Relaxed surfaces of LaPdAsO (P4/nmm)

Miller indices refer to the conventional cell with roughly a = 4.2 Å, c = 8.1 Å. A slab's termination, or an adsorbate's site, needn't be the most stable one. Unless it was free, the lattice is the bulk crystal's, which may come from another functional.

A (102) slab (6 As, 6 La, 6 O and 6 Pd atoms), relaxed in r2SCAN:
24
Lattice="4.237 0 0 0 11.8925 0 0 0 23.072" pbc="T T F"
Pd 3.178 5.135 8.074
O 3.178 11.041 8.06
As 3.178 2.704 8.333
As 1.059 6.192 8.544
La 3.178 8.796 8.656
La 1.059 11.851 8.765
Pd 1.059 3.676 9.137
O 1.059 9.609 9.393
Pd 3.178 2.159 10.735
O 3.178 8.144 10.866
La 3.178 5.802 11.31
As 3.178 11.65 11.461
As 1.059 3.078 11.611
La 1.059 8.926 11.762
O 1.059 6.584 12.206
Pd 1.059 0.676 12.337
O 3.178 5.119 13.679
Pd 3.178 11.052 13.935
La 3.178 2.877 14.307
La 1.059 5.932 14.416
As 3.178 8.536 14.528
As 1.059 0.132 14.739
O 1.059 3.687 15.012
Pd 1.059 9.593 14.998

A (102) slab with CO added as an adsorbate (12 As, 1 C, 12 La, 13 O and 12 Pd atoms), relaxed in r2SCAN with the first 24 atoms held:
50
Lattice="8.4739 0 0 0 11.8925 0 0 0 23.072" pbc="T T F"
Pd 3.178 5.135 6.824
Pd 7.415 5.135 6.824
O 3.178 11.041 6.81
O 7.415 11.041 6.81
As 3.178 2.704 7.083
As 7.415 2.704 7.083
As 1.059 6.192 7.294
As 5.296 6.192 7.294
La 3.178 8.796 7.406
La 7.415 8.796 7.406
La 1.059 11.851 7.515
La 5.296 11.851 7.515
Pd 1.059 3.676 7.887
Pd 5.296 3.676 7.887
O 1.059 9.609 8.143
O 5.296 9.609 8.143
Pd 3.178 2.159 9.485
Pd 7.415 2.159 9.485
O 3.178 8.144 9.616
O 7.415 8.144 9.616
La 3.178 5.802 10.06
La 7.415 5.802 10.06
As 3.178 11.65 10.211
As 7.415 11.65 10.211
As 1.059 3.025 10.401
As 5.296 3.027 10.394
La 1.059 8.932 10.533
La 5.296 8.917 10.497
O 1.059 6.576 10.949
O 5.296 6.572 10.951
Pd 1.059 0.597 11.149
Pd 5.296 0.629 11.154
O 3.183 5.139 12.434
O 7.41 5.139 12.434
Pd 3.14 11.084 12.679
Pd 7.452 11.084 12.679
La 3.173 2.899 13.07
La 7.42 2.899 13.07
La 5.296 5.945 13.167
La 1.059 5.968 13.171
As 3.096 8.587 13.224
As 7.496 8.587 13.224
As 5.296 0.089 13.552
As 1.059 0.156 13.573
Pd 5.296 9.555 13.6
O 1.059 3.724 13.769
O 5.296 3.699 13.772
Pd 1.059 9.671 14.272
C 1.059 9.802 16.218
O 1.059 9.601 17.344

A (102) slab with CO added as an adsorbate (12 As, 1 C, 12 La, 13 O and 12 Pd atoms), relaxed in r2SCAN with the first 24 atoms held:
50
Lattice="8.4739 0 0 0 11.8925 0 0 0 23.072" pbc="T T F"
Pd 3.178 5.135 6.824
Pd 7.415 5.135 6.824
O 3.178 11.041 6.81
O 7.415 11.041 6.81
As 3.178 2.704 7.083
As 7.415 2.704 7.083
As 1.059 6.192 7.294
As 5.296 6.192 7.294
La 3.178 8.796 7.406
La 7.415 8.796 7.406
La 1.059 11.851 7.515
La 5.296 11.851 7.515
Pd 1.059 3.676 7.887
Pd 5.296 3.676 7.887
O 1.059 9.609 8.143
O 5.296 9.609 8.143
Pd 3.178 2.159 9.485
Pd 7.415 2.159 9.485
O 3.178 8.144 9.616
O 7.415 8.144 9.616
La 3.178 5.802 10.06
La 7.415 5.802 10.06
As 3.178 11.65 10.211
As 7.415 11.65 10.211
As 1.059 3.014 10.393
As 5.296 3.015 10.391
La 1.059 8.908 10.515
La 5.296 8.915 10.517
O 1.059 6.578 10.935
O 5.296 6.571 10.946
Pd 1.059 0.604 11.166
Pd 5.296 0.608 11.165
O 3.182 5.117 12.423
O 7.41 5.117 12.423
Pd 3.182 11.103 12.693
Pd 7.411 11.103 12.693
La 3.179 2.887 13.069
La 7.414 2.887 13.069
La 1.059 5.93 13.196
La 5.296 5.935 13.173
As 3.19 8.538 13.259
As 7.403 8.538 13.259
As 1.059 0.137 13.566
As 5.296 0.151 13.57
Pd 1.059 9.602 13.697
Pd 5.296 9.619 13.734
O 1.059 3.671 13.765
O 5.296 3.698 13.777
C 1.059 7.181 15.806
O 1.059 7.727 16.798

A (102) slab (12 As, 12 La, 12 O and 12 Pd atoms), relaxed in r2SCAN with the first 24 atoms held:
48
Lattice="8.4739 0 0 0 11.8925 0 0 0 23.072" pbc="T T F"
Pd 3.178 5.135 6.824
Pd 7.415 5.135 6.824
O 3.178 11.041 6.81
O 7.415 11.041 6.81
As 3.178 2.704 7.083
As 7.415 2.704 7.083
As 1.059 6.192 7.294
As 5.296 6.192 7.294
La 3.178 8.796 7.406
La 7.415 8.796 7.406
La 1.059 11.851 7.515
La 5.296 11.851 7.515
Pd 1.059 3.676 7.887
Pd 5.296 3.676 7.887
O 1.059 9.609 8.143
O 5.296 9.609 8.143
Pd 3.178 2.159 9.485
Pd 7.415 2.159 9.485
O 3.178 8.144 9.616
O 7.415 8.144 9.616
La 3.178 5.802 10.06
La 7.415 5.802 10.06
As 3.178 11.65 10.211
As 7.415 11.65 10.211
As 1.059 3.022 10.394
As 5.296 3.024 10.394
La 1.059 8.922 10.513
La 5.296 8.922 10.512
O 1.059 6.574 10.949
O 5.296 6.575 10.949
Pd 1.059 0.614 11.156
Pd 5.296 0.618 11.152
O 3.178 5.125 12.427
O 7.415 5.125 12.427
Pd 3.177 11.09 12.697
Pd 7.415 11.09 12.697
La 3.177 2.888 13.067
La 7.415 2.888 13.067
La 1.059 5.938 13.17
La 5.296 5.938 13.169
As 3.178 8.538 13.268
As 7.415 8.538 13.268
As 1.059 0.146 13.559
As 5.296 0.145 13.555
Pd 1.059 9.606 13.73
Pd 5.296 9.606 13.732
O 1.059 3.703 13.776
O 5.296 3.701 13.775
